Relaxed structures: P63/mmc Zr(10-11) on Fm-3m SrS(100)

3 cells of Zr(10-11) on 3 of SrS(100), with [2-1-1-3] along [001]; the film is strained by +0.6% and −4.8% in the plane and +2.2% along its normal. The learned potential PET-MAD placed the film on the substrate, for up to three pairs of terminations. DFT then relaxed up to 6 Å on each side of the interface, with the rest of the substrate held and the rest of the film rigid, and the same atoms of each slab alone.

The interface (S18Sr18Zr30), relaxed in r2SCAN+rVV10:
66
Lattice="4.2603 4.2603 0 -8.5205 4.2603 0 0 0 43.2" pbc="T T F"
S 0.004 0.003 7.462
Sr -2.126 2.133 7.508
S -4.257 4.264 7.462
S 0.004 4.264 7.462
Sr -6.387 6.393 7.508
Sr -2.126 6.393 7.508
Sr 0.005 0.004 10.45
Sr -4.255 4.264 10.45
Sr 0.005 4.264 10.45
S -2.127 2.134 10.465
S 2.133 2.134 10.465
S -2.127 6.395 10.465
S 0 0 13.472
Sr -2.13 2.13 13.472
Sr 2.13 2.13 13.472
S -4.26 4.26 13.472
S 0 4.26 13.472
Sr -2.13 6.39 13.472
Sr 0 0 16.485
S -2.13 2.13 16.485
S 2.13 2.13 16.485
Sr -4.26 4.26 16.485
Sr 0 4.26 16.485
S -2.13 6.39 16.485
Sr 2.086 2.094 19.486
Sr -2.127 2.152 19.504
S 4.216 4.228 19.465
S -4.24 4.289 19.496
S 0.012 4.274 19.511
Sr -2.106 6.412 19.474
Sr 4.089 4.133 22.417
S -2.055 6.505 22.444
S 1.973 1.98 22.498
S -2.077 2.189 22.533
Sr 0.04 4.315 22.532
Sr -4.169 4.358 22.502
Zr -1.938 6.908 25.017
Zr -6.995 5.771 25.081
Zr -1.831 2.242 25.195
Zr 3.548 3.556 25.937
Zr 0.167 4.563 25.92
Zr -3.88 4.773 25.964
Zr -0.093 1.669 27.859
Zr -2.873 7.267 27.925
Zr -1.615 4.322 28.029
Zr -4.031 2.641 28.172
Zr -5.509 5.585 28.274
Zr 1.63 4.221 28.428
Zr -1.889 2.289 30.431
Zr -3.309 5.13 30.431
Zr -4.729 7.97 30.431
Zr 1.155 2.155 30.811
Zr -5.946 3.575 30.811
Zr -0.266 4.995 30.811
Zr -3.709 3.112 32.903
Zr 1.972 4.532 32.903
Zr -5.129 5.952 32.903
Zr -0.596 2.808 33.4
Zr -7.697 4.228 33.4
Zr -2.017 5.648 33.4
Zr 1.716 2.493 35.333
Zr -5.385 3.913 35.333
Zr 0.296 5.333 35.333
Zr -0.927 0.738 35.706
Zr -2.347 3.578 35.706
Zr -3.767 6.418 35.706

The strained slab of P63/mmc Zr(10-11) alone (Zr30), relaxed in r2SCAN+rVV10:
30
Lattice="4.2603 4.2603 0 -8.5205 4.2603 0 0 0 24" pbc="T T F"
Zr 0.253 3.635 6.874
Zr -6.849 5.054 6.873
Zr -1.167 6.474 6.873
Zr -2.367 1.94 7.268
Zr 3.313 3.361 7.27
Zr -3.788 4.781 7.271
Zr -0.073 1.624 9.26
Zr -1.492 4.464 9.261
Zr -2.913 7.303 9.259
Zr -4.092 2.821 9.673
Zr 1.588 4.241 9.673
Zr -5.513 5.661 9.672
Zr -1.898 2.36 11.809
Zr -3.318 5.2 11.809
Zr -4.738 8.04 11.809
Zr 1.146 2.225 12.189
Zr -5.955 3.645 12.189
Zr -0.274 5.065 12.189
Zr -3.718 3.182 14.282
Zr 1.963 4.602 14.282
Zr -5.138 6.022 14.282
Zr -0.605 2.878 14.778
Zr -7.706 4.298 14.778
Zr -2.026 5.718 14.778
Zr 1.707 2.563 16.712
Zr -5.394 3.983 16.712
Zr 0.286 5.403 16.712
Zr -0.936 0.808 17.085
Zr -2.356 3.648 17.085
Zr -3.776 6.489 17.085
